Relaxed surfaces of HfNbGeMn3 (P63mc)

Miller indices refer to the conventional cell with roughly a = 5.1 Å, c = 8.1 Å. A slab's termination, or an adsorbate's site, needn't be the most stable one. Unless it was free, the lattice is the bulk crystal's, which may come from another functional.

A (0001) slab (8 Ge, 8 Hf, 24 Mn and 8 Nb atoms, net moment 0.9 μB), relaxed in r2SCAN with the first 22 atoms held:
48
Lattice="5.1257 0 0 0 8.7429 0 0 0 31.2466" pbc="T T F"
Hf 2.563 1.489 12.049
Hf 0 5.86 12.049
Mn 0 1.49 13.601
Mn 1.227 3.662 13.598
Mn 3.899 3.662 13.598
Mn 2.563 5.861 13.601
Mn 1.336 8.033 13.598
Mn 3.79 8.033 13.598
Nb 2.563 1.466 15.165
Nb 0 5.838 15.165
Ge 2.563 4.37 15.623
Ge 0 8.742 15.623
Hf 0 2.883 16.111
Hf 2.563 7.254 16.111
Mn 1.336 0.71 17.659
Mn 3.79 0.71 17.659
Mn 2.563 2.882 17.663
Mn 1.227 5.081 17.659
Mn 3.899 5.081 17.659
Mn 0 7.253 17.663
Nb 0 2.905 19.227
Nb 2.563 7.277 19.227
Ge 2.563 4.308 7.453
Hf 0 3.233 8.08
Hf 2.563 6.914 8.19
Mn 0 7.249 9.429
Mn 1.309 0.673 9.454
Mn 3.816 0.673 9.454
Mn 2.563 2.883 9.548
Mn 1.234 5.086 9.555
Mn 3.892 5.086 9.555
Nb 0 2.906 11.07
Nb 2.563 7.257 11.099
Ge 2.563 4.382 11.566
Ge 0 8.717 11.56
Ge 2.563 4.397 19.721
Ge 0 8.741 19.677
Hf 2.563 1.496 20.166
Hf 0 5.869 20.172
Mn 0 1.525 21.674
Mn 1.317 8.047 21.722
Mn 3.809 8.047 21.722
Mn 1.267 3.681 21.917
Mn 3.859 3.681 21.917
Mn 2.563 5.88 21.897
Nb 2.563 1.302 23.044
Nb 0 6.389 23.023
Ge 0 0.235 23.787

A (0001) slab (8 Ge, 8 Hf, 24 Mn and 8 Nb atoms), relaxed in r2SCAN with the first 20 atoms held:
48
Lattice="5.1257 0 0 0 8.7429 0 0 0 30.7882" pbc="T T F"
Hf 2.563 1.489 12.049
Hf 0 5.86 12.049
Mn 0 1.49 13.601
Mn 1.227 3.662 13.598
Mn 3.899 3.662 13.598
Mn 2.563 5.861 13.601
Mn 1.336 8.033 13.598
Mn 3.79 8.033 13.598
Nb 2.563 1.466 15.165
Nb 0 5.838 15.165
Ge 2.563 4.37 15.623
Ge 0 8.742 15.623
Hf 0 2.883 16.111
Hf 2.563 7.254 16.111
Mn 1.336 0.71 17.659
Mn 3.79 0.71 17.659
Mn 2.563 2.882 17.663
Mn 1.227 5.081 17.659
Mn 3.899 5.081 17.659
Mn 0 7.253 17.663
Ge 0 0.04 7.435
Ge 2.563 4.411 7.435
Hf 0 2.873 8.005
Hf 2.563 7.244 8.005
Mn 1.321 0.714 9.508
Mn 3.804 0.714 9.508
Mn 2.563 2.902 9.516
Mn 1.241 5.085 9.508
Mn 3.884 5.085 9.508
Mn 0 7.273 9.516
Nb 0 2.882 11.04
Nb 2.563 7.253 11.04
Ge 0 0.002 11.571
Ge 2.563 4.374 11.571
Nb 0 2.877 19.177
Nb 2.563 7.248 19.177
Ge 0 0.012 19.694
Ge 2.563 4.384 19.694
Hf 2.563 1.48 20.148
Hf 0 5.852 20.148
Mn 1.259 3.66 21.781
Mn 3.867 3.66 21.781
Mn 1.304 8.031 21.781
Mn 3.822 8.031 21.781
Mn 0 1.449 21.907
Mn 2.563 5.82 21.907
Nb 2.563 1.723 22.94
Nb 0 6.095 22.94

A (11-20) slab (12 Ge, 12 Hf, 36 Mn and 12 Nb atoms), relaxed in r2SCAN:
72
Lattice="8.1233 0 0 0 8.7429 0 0 0 30.2678" pbc="T T F"
Mn 2.077 3.934 7.39
Mn 6.139 4.809 7.39
Ge 8.069 0.021 8.737
Mn 1.992 1.456 8.658
Mn 6.054 7.287 8.658
Ge 4.008 8.721 8.737
Hf 4.507 2.827 8.821
Hf 0.446 5.916 8.821
Nb 7.744 2.962 8.878
Nb 3.682 5.781 8.878
Mn 2.003 3.646 9.915
Mn 6.065 5.097 9.915
Mn 6.062 0.686 10.027
Mn 2.001 8.056 10.027
Hf 0.443 1.475 11.311
Nb 3.575 1.479 11.309
Mn 6.069 2.877 11.277
Ge 4.03 4.359 11.303
Ge 8.092 4.383 11.303
Mn 2.008 5.865 11.277
Hf 4.505 7.268 11.311
Nb 7.637 7.264 11.309
Mn 6.062 0.721 12.539
Mn 2 8.022 12.539
Mn 2.001 3.659 12.63
Mn 6.063 5.084 12.63
Ge 8.089 0.002 13.86
Mn 2.006 1.489 13.859
Hf 4.517 2.89 13.853
Nb 7.632 2.905 13.865
Nb 3.57 5.838 13.865
Hf 0.455 5.853 13.853
Mn 6.068 7.254 13.859
Ge 4.027 8.741 13.86
Mn 2 3.661 15.072
Mn 6.062 5.082 15.072
Mn 6.062 0.71 15.196
Mn 2 8.032 15.196
Hf 0.455 1.482 16.415
Nb 3.57 1.467 16.403
Mn 6.068 2.882 16.409
Ge 4.027 4.37 16.407
Ge 8.089 4.373 16.407
Mn 2.006 5.861 16.409
Hf 4.517 7.261 16.415
Nb 7.632 7.276 16.403
Mn 6.063 0.712 17.638
Mn 2.001 8.031 17.638
Mn 2 3.65 17.729
Mn 6.062 5.093 17.729
Ge 8.092 0.012 18.965
Mn 2.008 1.494 18.991
Hf 4.505 2.896 18.957
Nb 7.637 2.892 18.959
Hf 0.444 5.846 18.957
Nb 3.575 5.851 18.959
Mn 6.069 7.249 18.991
Ge 4.03 8.731 18.965
Mn 2.001 3.685 20.241
Mn 6.062 5.058 20.241
Mn 6.065 0.725 20.352
Mn 2.004 8.018 20.352
Nb 3.683 1.41 21.39
Hf 0.446 1.544 21.447
Hf 4.508 7.198 21.447
Nb 7.744 7.333 21.39
Ge 4.008 4.35 21.531
Ge 8.07 4.393 21.531
Mn 6.054 2.915 21.61
Mn 1.992 5.828 21.61
Mn 6.139 0.438 22.878
Mn 2.077 8.305 22.878

A (10-10) slab (8 Ge, 8 Hf, 24 Mn and 8 Nb atoms, net moment 4.7 μB), relaxed in r2SCAN with the first 20 atoms held:
48
Lattice="5.1257 0 0 0 8.1233 0 0 0 31.7771" pbc="T T F"
Mn 1.227 6.072 12.582
Mn 3.899 6.072 12.582
Nb 0 3.577 13.339
Hf 0 0.462 13.361
Mn 2.563 2.014 13.362
Hf 2.563 4.523 14.755
Mn 0 6.075 14.754
Nb 2.563 7.639 14.778
Mn 1.336 2.01 15.534
Mn 3.79 2.01 15.534
Ge 0 4.036 16.243
Ge 0 8.097 16.245
Mn 1.336 6.072 16.954
Mn 3.79 6.072 16.954
Hf 2.563 0.462 17.733
Mn 0 2.014 17.734
Nb 2.563 3.577 17.71
Hf 0 4.523 19.127
Mn 2.563 6.075 19.126
Nb 0 7.639 19.149
Ge 0 4.017 7.642
Ge 0 8.077 7.636
Mn 1.277 6.044 8.189
Mn 3.848 6.044 8.189
Hf 2.563 0.463 8.948
Mn 0 1.99 8.916
Nb 2.563 3.554 9.059
Mn 2.563 6.082 10.35
Hf 0 4.543 10.43
Nb 0 7.637 10.436
Mn 1.223 2.013 11.136
Mn 3.903 2.013 11.136
Ge 2.563 8.1 11.845
Ge 2.563 4.038 11.869
Mn 1.229 2.019 19.901
Mn 3.897 2.019 19.901
Ge 2.563 4.045 20.618
Ge 2.563 8.109 20.565
Mn 1.229 6.086 21.422
Mn 3.896 6.086 21.422
Hf 0 0.469 22.04
Nb 0 3.61 22.038
Mn 2.563 2.001 22.123
Nb 2.563 7.528 23.279
Hf 2.563 4.508 23.461
Mn 0 6.086 23.719
Mn 1.272 2.045 24.27
Mn 3.854 2.045 24.27

A (10-11) slab (12 Ge, 12 Hf, 36 Mn and 12 Nb atoms), relaxed in r2SCAN with the first 24 atoms held:
72
Lattice="9.6053 0 0 2.7352 9.7585 0 0 0 26.0699" pbc="T T F"
Hf 7.261 3.215 11.384
Hf 8.628 8.094 11.384
Hf 2.458 4.464 12.003
Hf 3.826 9.343 12.003
Mn 7.915 0.418 12.077
Mn 9.283 5.297 12.077
Ge 5.48 1.035 12.431
Ge 6.848 5.914 12.431
Mn 3.054 1.648 12.79
Mn 4.422 6.528 12.79
Nb 9.895 2.457 12.863
Nb 11.263 7.336 12.863
Nb 5.093 3.746 13.502
Nb 6.46 8.625 13.502
Mn 7.205 1.885 14.068
Mn 7.857 4.293 14.102
Mn 8.573 6.765 14.068
Mn 9.225 9.172 14.102
Ge 8.915 0.07 14.372
Ge 10.283 4.95 14.372
Mn 1.745 0.726 14.649
Mn 3.113 5.606 14.649
Mn 2.403 3.132 14.686
Mn 3.77 8.012 14.686
Hf 8.652 0.247 7.811
Hf 10.019 5.127 7.811
Mn 1.091 2.246 8.062
Mn 2.459 7.125 8.062
Hf 3.777 1.562 8.281
Hf 5.145 6.441 8.281
Ge 8.171 2.959 8.458
Ge 9.539 7.838 8.458
Mn 5.77 3.581 8.77
Mn 7.137 8.46 8.77
Nb 3.037 4.395 9.091
Nb 4.405 9.274 9.091
Nb 6.446 0.816 9.691
Nb 7.813 5.695 9.691
Mn 9.219 1.322 10.193
Mn 9.908 3.781 10.173
Mn 10.587 6.201 10.193
Mn 11.276 8.66 10.173
Ge 2.024 2.004 10.513
Ge 3.392 6.884 10.513
Mn 3.78 0.179 10.759
Mn 4.468 2.659 10.758
Mn 5.148 5.059 10.759
Mn 5.836 7.539 10.758
Hf 4.534 1.285 15.273
Hf 5.902 6.165 15.273
Hf 9.331 2.556 15.885
Hf 10.699 7.435 15.885
Mn 6.55 3.343 15.977
Mn 7.918 8.223 15.977
Ge 4.098 3.949 16.302
Ge 5.465 8.828 16.302
Mn 1.702 4.664 16.696
Mn 3.07 9.543 16.696
Nb 7.119 0.578 16.861
Nb 8.486 5.457 16.861
Nb 2.292 1.717 17.206
Nb 3.659 6.596 17.206
Mn 5.098 2.331 18.039
Mn 5.81 4.813 17.963
Mn 6.466 7.21 18.039
Mn 7.177 9.693 17.963
Ge 7.604 3.04 18.245
Ge 8.971 7.92 18.245
Mn 9.405 1.288 18.618
Mn 10.07 3.62 18.596
Mn 10.773 6.167 18.618
Mn 11.438 8.499 18.596

A (10-12) slab (8 Ge, 8 Hf, 24 Mn and 8 Nb atoms, net moment 0.5 μB), relaxed in r2SCAN with the first 18 atoms held:
48
Lattice="5.1257 0 0 0 11.9342 0 0 0 26.6313" pbc="T T F"
Hf 0 6.497 11.153
Mn 2.563 2.606 11.342
Ge 2.563 5.075 11.809
Ge 0 11.04 11.81
Mn 2.563 7.554 12.29
Nb 0 3.688 12.472
Mn 1.336 1.013 12.818
Mn 3.79 1.013 12.818
Hf 2.563 10.282 13.18
Nb 0 8.601 13.451
Mn 1.227 5.94 13.784
Mn 3.899 5.94 13.784
Hf 2.563 3.294 14.129
Mn 0 11.338 14.318
Ge 0 1.872 14.784
Ge 2.563 7.838 14.786
Mn 0 4.351 15.265
Nb 2.563 0.485 15.447
Mn 1.285 0.391 7.819
Mn 3.84 0.391 7.819
Nb 0 3.145 7.885
Mn 0 5.887 8.216
Hf 2.563 9.772 8.327
Ge 2.563 2.328 8.785
Ge 0 8.292 8.766
Mn 0 10.757 9.293
Nb 2.563 6.887 9.569
Mn 1.239 4.233 9.801
Mn 3.886 4.233 9.801
Hf 0 1.546 10.28
Nb 2.563 11.777 10.546
Mn 1.328 9.116 10.797
Mn 3.798 9.116 10.797
Mn 1.243 9.788 15.814
Mn 3.883 9.788 15.814
Hf 0 7.101 16.105
Nb 2.563 5.407 16.305
Mn 1.33 2.73 16.769
Mn 3.795 2.73 16.769
Hf 0 0.046 17.071
Mn 2.563 8.158 17.324
Ge 0 4.642 17.796
Ge 2.563 10.603 17.876
Nb 0 9.034 18.219
Mn 2.563 1.092 18.343
Hf 2.563 3.896 18.805
Mn 1.285 6.591 18.784
Mn 3.841 6.591 18.784

A (11-22) slab (12 Ge, 12 Hf, 36 Mn and 12 Nb atoms), relaxed in r2SCAN with the first 24 atoms held:
72
Lattice="8.7429 0 0 0 9.6053 0 0 0 27.1703" pbc="T T F"
Nb 7.277 4.513 11.835
Nb 5.838 9.315 11.835
Mn 3.662 1.69 12.036
Mn 0.71 6.493 12.036
Mn 8.033 1.748 12.129
Ge 4.373 4.125 12.08
Mn 5.081 6.551 12.129
Ge 8.742 8.927 12.08
Hf 1.489 3.712 12.34
Hf 2.883 8.515 12.34
Mn 5.861 2.4 13.168
Mn 7.253 7.202 13.168
Nb 1.466 1.078 14.002
Nb 2.905 5.88 14.002
Ge 4.37 0.69 14.247
Mn 8.033 3.057 14.204
Ge 0.001 5.492 14.247
Mn 5.081 7.86 14.204
Mn 3.662 3.116 14.296
Mn 0.71 7.918 14.296
Hf 7.254 0.277 14.507
Hf 5.86 5.08 14.507
Mn 1.49 3.767 15.335
Mn 2.882 8.57 15.335
Mn 0.774 3.689 7.583
Mn 3.597 8.491 7.583
Ge 4.333 1.406 7.684
Nb 7.294 1.6 7.739
Mn 4.89 3.809 7.699
Ge 0.038 6.209 7.685
Nb 5.82 6.404 7.739
Mn 8.224 8.612 7.699
Hf 1.527 1.012 8.153
Hf 2.844 5.815 8.153
Mn 7.254 4.458 8.766
Mn 5.86 9.26 8.766
Nb 2.861 3.174 9.698
Nb 1.51 7.977 9.698
Mn 8.03 0.35 9.859
Mn 3.665 0.388 9.937
Ge 8.741 2.777 9.933
Mn 0.706 5.191 9.937
Mn 5.084 5.153 9.859
Ge 4.373 7.579 9.933
Hf 5.841 2.361 10.171
Hf 7.273 7.164 10.171
Mn 1.488 1.039 11.013
Mn 2.883 5.841 11.012
Nb 5.854 2.44 16.178
Nb 7.26 7.243 16.177
Ge 0.007 2.061 16.408
Mn 3.664 4.419 16.382
Ge 4.364 6.863 16.408
Mn 0.707 9.221 16.382
Mn 8.015 4.465 16.459
Mn 5.099 9.268 16.459
Hf 2.873 1.628 16.667
Hf 1.498 6.43 16.667
Mn 7.277 0.351 17.518
Mn 5.838 5.154 17.518
Nb 1.519 3.82 18.269
Nb 2.852 8.623 18.269
Mn 5.023 0.947 18.604
Ge 4.387 3.387 18.576
Mn 8.091 5.749 18.603
Ge 8.727 8.19 18.577
Mn 0.692 1.083 18.695
Hf 7.274 3.115 18.733
Mn 3.68 5.886 18.695
Hf 5.841 7.917 18.732
Mn 2.933 1.639 19.75
Mn 1.439 6.442 19.75

A (21-30) slab (16 Ge, 16 Hf, 48 Mn and 16 Nb atoms), relaxed in r2SCAN:
96
Lattice="8.1233 0 0 0 13.4732 0 0 0 27.736" pbc="T T F"
Mn 2.089 5.347 7.413
Mn 6.04 10.983 7.51
Mn 6.057 4.511 7.647
Hf 0.512 12.342 7.676
Nb 3.398 12.337 7.837
Mn 2.088 1.487 8.006
Ge 8.053 9.568 8.047
Ge 4.028 9.562 8.085
Mn 1.975 8.105 8.237
Mn 6.074 13.312 8.548
Hf 4.509 6.743 8.714
Nb 7.676 6.721 8.795
Mn 1.987 10.503 9.143
Hf 0.462 3.803 9.257
Nb 3.55 3.86 9.316
Mn 6.058 2.358 9.397
Mn 6.073 9.017 9.434
Ge 4.04 0.884 9.717
Ge 8.119 0.867 9.678
Mn 2.008 6.163 9.864
Mn 2.037 12.871 10.007
Mn 6.07 4.727 10.177
Hf 4.535 11.447 10.295
Nb 7.674 11.479 10.304
Mn 2.015 1.851 10.803
Hf 0.465 8.604 10.861
Nb 3.575 8.615 10.866
Mn 6.089 0.326 11.139
Mn 6.089 7.152 11.081
Ge 4.042 5.706 11.39
Ge 8.102 5.666 11.395
Mn 2.002 11.013 11.619
Mn 2.029 4.191 11.696
Hf 4.532 2.759 11.919
Nb 7.631 2.766 11.916
Mn 6.074 9.485 11.915
Mn 2.014 6.634 12.505
Hf 0.467 13.387 12.508
Nb 3.581 13.366 12.499
Mn 6.072 11.939 12.734
Mn 6.07 5.12 12.779
Ge 4.037 10.463 13.035
Ge 8.095 10.467 13.033
Mn 2.011 2.319 13.279
Mn 2.007 8.986 13.354
Mn 6.075 0.802 13.587
Hf 4.528 7.551 13.574
Nb 7.636 7.56 13.582
Mn 2.013 11.431 14.149
Hf 0.466 4.682 14.162
Nb 3.575 4.673 14.154
Mn 6.069 3.247 14.382
Mn 6.072 9.914 14.457
Ge 4.034 1.766 14.703
Ge 8.099 1.771 14.701
Mn 2.01 0.294 15.002
Mn 2.008 7.114 14.958
Mn 6.076 5.6 15.231
Hf 4.528 12.319 15.228
Nb 7.642 12.341 15.237
Mn 2.012 2.748 15.821
Hf 0.47 9.474 15.816
Nb 3.569 9.468 15.82
Mn 6.09 8.042 16.04
Mn 6.063 1.22 16.117
Ge 8.103 6.527 16.346
Ge 4.04 6.568 16.342
Mn 2.028 11.907 16.596
Mn 2.027 5.081 16.655
Hf 4.527 3.629 16.875
Nb 7.636 3.618 16.87
Mn 6.076 10.382 16.934
Hf 0.473 0.786 17.441
Nb 3.613 0.754 17.432
Mn 2.009 7.506 17.559
Mn 6.099 12.835 17.729
Mn 6.069 6.071 17.872
Ge 8.102 11.35 18.019
Ge 4.057 11.367 18.058
Mn 2.011 3.216 18.302
Mn 1.996 9.875 18.339
Nb 7.612 8.373 18.42
Hf 4.524 8.431 18.479
Mn 6.049 1.731 18.593
Nb 3.615 5.513 18.941
Hf 0.447 5.49 19.022
Mn 2.012 12.395 19.188
Mn 6.037 4.128 19.499
Ge 3.991 2.665 19.689
Ge 8.09 2.672 19.651
Mn 6.15 10.746 19.73
Nb 7.46 13.37 19.899
Mn 1.995 7.723 20.089
Hf 4.574 13.365 20.06
Mn 1.978 1.25 20.226
Mn 6.15 6.886 20.323
